Relaxed crystal structures

Ca2GaSbO6 (P21/c), relaxed in r2SCAN:
{"group": "P2_1/n", "cell": {"a": 5.403, "b": 5.511, "c": 7.688, "beta": 89.82}, "sites": [["Ca", "4e", 0.9886, 0.0477, 0.2492], ["Ga", "2c", 0, 0.5, 0], ["Sb", "2b", 0.5, 0, 0], ["O", "4e", 0.0872, 0.4744, 0.25], ["O", "4e", 0.7035, 0.2928, 0.046], ["O", "4e", 0.7049, 0.2942, 0.4551]]}

LiGa2SbO6 (Pmn21), relaxed in r2SCAN:
{"group": "Pmn2_1", "cell": {"a": 8.36, "b": 5.125, "c": 4.825}, "sites": [["Li", "2a", 0, 0.1451, 0.61], ["Ga", "4b", 0.1962, 0.2569, 0.0625], ["Sb", "2a", 0, 0.7476, 0.0561], ["O", "2a", 0, 0.0826, 0.2454], ["O", "2a", 0, 0.4165, 0.8619], ["O", "4b", 0.17, 0.5833, 0.2847], ["O", "4b", 0.1627, 0.9248, 0.8119]]}

GaAl4Sb5O20 (C2/m), relaxed in r2SCAN:
{"group": "C2/m", "cell": {"a": 13.731, "b": 6.304, "c": 7.157, "beta": 93.17}, "sites": [["Ga", "2a", 0, 0, 0], ["Al", "4i", 0.2017, 0, 0.2009], ["Al", "4i", 0.4004, 0, 0.3999], ["Sb", "2c", 0, 0, 0.5], ["Sb", "4i", 0.2008, 0, 0.698], ["Sb", "4i", 0.3995, 0, 0.8995], ["O", "4i", 0.9389, 0, 0.2429], ["O", "4i", 0.1405, 0, 0.4382], ["O", "4i", 0.3404, 0, 0.6377], ["O", "4i", 0.5399, 0, 0.84], ["O", "4i", 0.7405, 0, 0.0402], ["O", "8j", 0.1032, 0.1916, 0.1035], ["O", "8j", 0.3006, 0.1894, 0.3003], ["O", "4h", 0, 0.3107, 0.5]]}

GaAl4Sb5O20 (I41md), relaxed in r2SCAN:
{"group": "I4_1md", "cell": {"a": 6.437, "c": 29.894}, "sites": [["Ga", "4a", 0, 0, 0], ["Al", "4a", 0, 0, 0.2001], ["Al", "4a", 0, 0, 0.4002], ["Al", "4a", 0, 0, 0.6], ["Al", "4a", 0, 0, 0.8001], ["Sb", "4a", 0, 0, 0.1036], ["Sb", "4a", 0, 0, 0.3035], ["Sb", "4a", 0, 0, 0.503], ["Sb", "4a", 0, 0, 0.7025], ["Sb", "4a", 0, 0, 0.9022], ["O", "8b", 0, 0.3057, 0.0026], ["O", "8b", 0, 0.298, 0.2008], ["O", "8b", 0, 0.301, 0.4027], ["O", "8b", 0, 0.3011, 0.6029], ["O", "8b", 0, 0.3019, 0.8026], ["O", "8b", 0, 0.3097, 0.0999], ["O", "8b", 0, 0.3072, 0.3017], ["O", "8b", 0, 0.3104, 0.5004], ["O", "8b", 0, 0.3099, 0.7002], ["O", "8b", 0, 0.3098, 0.9]]}

GaAl4Sb5O20 (Cmmm), relaxed in r2SCAN:
{"group": "Cmmm", "cell": {"a": 32.423, "b": 6.306, "c": 3.026}, "sites": [["Ga", "2a", 0, 0, 0], ["Al", "4g", 0.2007, 0, 0], ["Al", "4g", 0.3996, 0, 0], ["Sb", "4h", 0.1014, 0, 0.5], ["Sb", "4h", 0.2999, 0, 0.5], ["Sb", "2c", 0.5, 0, 0.5], ["O", "4g", 0.0617, 0, 0], ["O", "4g", 0.1415, 0, 0], ["O", "4g", 0.2598, 0, 0], ["O", "4g", 0.34, 0, 0], ["O", "4g", 0.4597, 0, 0], ["O", "4j", 0, 0.1936, 0.5], ["O", "8q", 0.2004, 0.1897, 0.5], ["O", "8q", 0.3994, 0.1893, 0.5]]}
